Relaxed structures from a DFT study of ScI2 adsorbed on Sc/Si-terminated ScSi(010) (axes c < a < b)

They can include metastable forms and reference structures, such as a clean host or a free molecule. Learned potentials proposed many of the starting structures, and made any amorphous part.

A slab (I2Sc33Si32, net moment 2 μB), relaxed in rev-vdW-DF2 with the first 32 atoms held:
67
Lattice="10.8048 0 0 -0.896 10.7675 0 0 0 25" pbc="T T F"
Sc 0.619 0.673 6
Sc 6.022 0.673 6
Sc 3.096 3.365 6
Sc 8.499 3.365 6
Sc 0.171 6.057 6
Sc 5.574 6.057 6
Sc 2.648 8.749 6
Sc 8.051 8.749 6
Si 3.321 0.673 6.562
Si 8.723 0.673 6.562
Si 0.395 3.365 6.562
Si 5.798 3.365 6.562
Si 2.873 6.057 6.562
Si 8.275 6.057 6.562
Si -0.053 8.749 6.562
Si 5.35 8.749 6.562
Si 4.559 2.019 8.182
Si 9.961 2.019 8.182
Si 1.634 4.711 8.182
Si 7.036 4.711 8.182
Si 4.111 7.403 8.182
Si 9.514 7.403 8.182
Si 1.186 10.095 8.182
Si 6.588 10.095 8.182
Sc 1.858 2.019 8.744
Sc 7.26 2.019 8.744
Sc 4.335 4.711 8.744
Sc 9.738 4.711 8.744
Sc 1.41 7.403 8.744
Sc 6.812 7.403 8.744
Sc 3.887 10.095 8.744
Sc 9.289 10.095 8.744
Sc 4.556 2.013 10.935
Sc 9.961 2.021 10.942
Sc 1.639 4.717 10.934
Sc 7.038 4.708 10.942
Sc 4.114 7.403 10.934
Sc 9.518 7.407 10.934
Sc 1.184 10.095 10.933
Sc 6.583 10.091 10.936
Si 1.858 2.024 11.504
Si 7.255 2.018 11.499
Si 4.336 4.706 11.505
Si 9.744 4.712 11.5
Si 1.41 7.401 11.492
Si 6.815 7.4 11.505
Si 3.887 10.096 11.493
Si 9.288 10.098 11.504
Si 0.623 0.671 13.142
Si 6.019 0.661 13.14
Si 3.095 3.365 13.128
Si 8.498 3.365 13.129
Si 0.174 6.071 13.139
Si 5.569 6.06 13.144
Si 2.648 8.748 13.154
Si 8.051 8.749 13.159
Sc 3.325 0.673 13.591
Sc 8.721 0.698 13.625
Sc 8.277 6.033 13.622
Sc 2.866 6.055 13.593
Sc -0.05 8.749 13.581
Sc 5.346 8.75 13.583
Sc 0.39 3.367 13.679
Sc 5.801 3.364 13.679
Sc 8.497 3.36 15.74
I 5.817 3.223 16.632
I 0.371 3.488 16.631

A slab (I2Sc33Si32, net moment 2 μB), relaxed in rev-vdW-DF2 with the first 32 atoms held:
67
Lattice="10.8048 0 0 -0.896 10.7675 0 0 0 25" pbc="T T F"
Sc 0.619 0.673 6
Sc 6.022 0.673 6
Sc 3.096 3.365 6
Sc 8.499 3.365 6
Sc 0.171 6.057 6
Sc 5.574 6.057 6
Sc 2.648 8.749 6
Sc 8.051 8.749 6
Si 3.321 0.673 6.562
Si 8.723 0.673 6.562
Si 0.395 3.365 6.562
Si 5.798 3.365 6.562
Si 2.873 6.057 6.562
Si 8.275 6.057 6.562
Si -0.053 8.749 6.562
Si 5.35 8.749 6.562
Si 4.559 2.019 8.182
Si 9.961 2.019 8.182
Si 1.634 4.711 8.182
Si 7.036 4.711 8.182
Si 4.111 7.403 8.182
Si 9.514 7.403 8.182
Si 1.186 10.095 8.182
Si 6.588 10.095 8.182
Sc 1.858 2.019 8.744
Sc 7.26 2.019 8.744
Sc 4.335 4.711 8.744
Sc 9.738 4.711 8.744
Sc 1.41 7.403 8.744
Sc 6.812 7.403 8.744
Sc 3.887 10.095 8.744
Sc 9.289 10.095 8.744
Sc 4.562 2.019 10.933
Sc 9.966 2.023 10.935
Sc 1.631 4.711 10.933
Sc 7.031 4.707 10.934
Sc 4.107 7.396 10.934
Sc 9.512 7.405 10.942
Sc 1.189 10.101 10.934
Sc 6.589 10.092 10.942
Si 1.858 2.017 11.492
Si 7.262 2.016 11.504
Si 4.335 4.713 11.492
Si 9.735 4.714 11.504
Si 1.409 7.407 11.504
Si 6.806 7.401 11.5
Si 3.886 10.09 11.504
Si 9.295 10.096 11.5
Si 0.622 0.686 13.139
Si 6.017 0.675 13.142
Si 5.571 6.043 13.139
Si 0.176 6.054 13.143
Si 2.648 8.748 13.128
Si 8.051 8.748 13.13
Si 3.096 3.365 13.154
Si 8.499 3.365 13.159
Sc 8.724 0.648 13.625
Sc 3.314 0.672 13.592
Sc 0.398 3.365 13.582
Sc 5.794 3.365 13.581
Sc 2.878 6.058 13.593
Sc 8.273 6.082 13.624
Sc 5.352 8.747 13.678
Sc -0.057 8.751 13.68
Sc 8.049 8.746 15.739
I 5.37 8.602 16.63
I -0.077 8.888 16.632

A slab (I2Sc33Si32, net moment 1.6 μB), relaxed in rev-vdW-DF2 with the first 32 atoms held:
67
Lattice="10.8048 0 0 -0.896 10.7675 0 0 0 25" pbc="T T F"
Sc 0.619 0.673 6
Sc 6.022 0.673 6
Sc 3.096 3.365 6
Sc 8.499 3.365 6
Sc 0.171 6.057 6
Sc 5.574 6.057 6
Sc 2.648 8.749 6
Sc 8.051 8.749 6
Si 3.321 0.673 6.562
Si 8.723 0.673 6.562
Si 0.395 3.365 6.562
Si 5.798 3.365 6.562
Si 2.873 6.057 6.562
Si 8.275 6.057 6.562
Si -0.053 8.749 6.562
Si 5.35 8.749 6.562
Si 4.559 2.019 8.182
Si 9.961 2.019 8.182
Si 1.634 4.711 8.182
Si 7.036 4.711 8.182
Si 4.111 7.403 8.182
Si 9.514 7.403 8.182
Si 1.186 10.095 8.182
Si 6.588 10.095 8.182
Sc 1.858 2.019 8.744
Sc 7.26 2.019 8.744
Sc 4.335 4.711 8.744
Sc 9.738 4.711 8.744
Sc 1.41 7.403 8.744
Sc 6.812 7.403 8.744
Sc 3.887 10.095 8.744
Sc 9.289 10.095 8.744
Sc 4.564 2.014 10.947
Sc 9.969 2.03 10.935
Sc 1.631 4.714 10.936
Sc 7.032 4.707 10.932
Sc 4.101 7.394 10.935
Sc 9.506 7.409 10.933
Sc 1.189 10.1 10.932
Sc 6.591 10.092 10.946
Si 1.86 2.021 11.502
Si 7.267 2.013 11.5
Si 4.333 4.709 11.502
Si 9.73 4.716 11.489
Si 1.405 7.409 11.489
Si 6.806 7.4 11.508
Si 3.893 10.088 11.5
Si 9.292 10.101 11.508
Si 0.636 0.675 13.144
Si 3.082 3.378 13.149
Si 8.492 3.386 13.127
Si 5.572 6.04 13.144
Si 2.627 8.754 13.127
Si 8.047 8.752 13.146
Si 6.044 0.653 13.154
Si 0.166 6.061 13.154
Sc 3.361 0.696 13.625
Sc 5.778 3.323 13.625
Sc 0.379 3.368 13.594
Sc 2.868 6.072 13.593
Sc 8.273 6.055 13.583
Sc -0.052 8.751 13.583
Sc 8.727 0.691 13.671
Sc 5.333 8.743 13.671
Sc 6.137 0.568 15.756
I 8.765 1.185 16.589
I 4.844 8.666 16.59

A slab (I2Sc33Si32, net moment 2 μB), relaxed in rev-vdW-DF2 with the first 32 atoms held:
67
Lattice="10.8048 0 0 -0.896 10.7675 0 0 0 25" pbc="T T F"
Sc 0.619 0.673 6
Sc 6.022 0.673 6
Sc 3.096 3.365 6
Sc 8.499 3.365 6
Sc 0.171 6.057 6
Sc 5.574 6.057 6
Sc 2.648 8.749 6
Sc 8.051 8.749 6
Si 3.321 0.673 6.562
Si 8.723 0.673 6.562
Si 0.395 3.365 6.562
Si 5.798 3.365 6.562
Si 2.873 6.057 6.562
Si 8.275 6.057 6.562
Si -0.053 8.749 6.562
Si 5.35 8.749 6.562
Si 4.559 2.019 8.182
Si 9.961 2.019 8.182
Si 1.634 4.711 8.182
Si 7.036 4.711 8.182
Si 4.111 7.403 8.182
Si 9.514 7.403 8.182
Si 1.186 10.095 8.182
Si 6.588 10.095 8.182
Sc 1.858 2.019 8.744
Sc 7.26 2.019 8.744
Sc 4.335 4.711 8.744
Sc 9.738 4.711 8.744
Sc 1.41 7.403 8.744
Sc 6.812 7.403 8.744
Sc 3.887 10.095 8.744
Sc 9.289 10.095 8.744
Sc 4.56 2.016 10.933
Sc 9.968 2.023 10.934
Sc 1.634 4.714 10.933
Sc 7.03 4.706 10.934
Sc 4.107 7.397 10.935
Sc 9.511 7.404 10.942
Sc 1.19 10.1 10.935
Sc 6.591 10.093 10.942
Si 1.856 2.019 11.492
Si 7.265 2.019 11.504
Si 4.338 4.711 11.492
Si 9.733 4.71 11.504
Si 1.407 7.405 11.504
Si 6.812 7.397 11.5
Si 3.89 10.093 11.504
Si 9.29 10.1 11.5
Si 0.632 0.676 13.14
Si 6.019 0.677 13.143
Si 8.499 3.365 13.128
Si 0.174 6.053 13.143
Si 5.562 6.053 13.14
Si 8.051 8.748 13.129
Si 3.097 3.365 13.154
Si 2.649 8.749 13.16
Sc 3.32 0.676 13.581
Sc 0.395 3.359 13.591
Sc 5.799 3.371 13.593
Sc 2.874 6.054 13.582
Sc -0.077 8.748 13.623
Sc 5.374 8.749 13.623
Sc 8.725 0.669 13.678
Sc 8.273 6.061 13.679
Sc 8.052 8.747 15.741
I 8.867 0.663 16.629
I 8.135 6.064 16.629
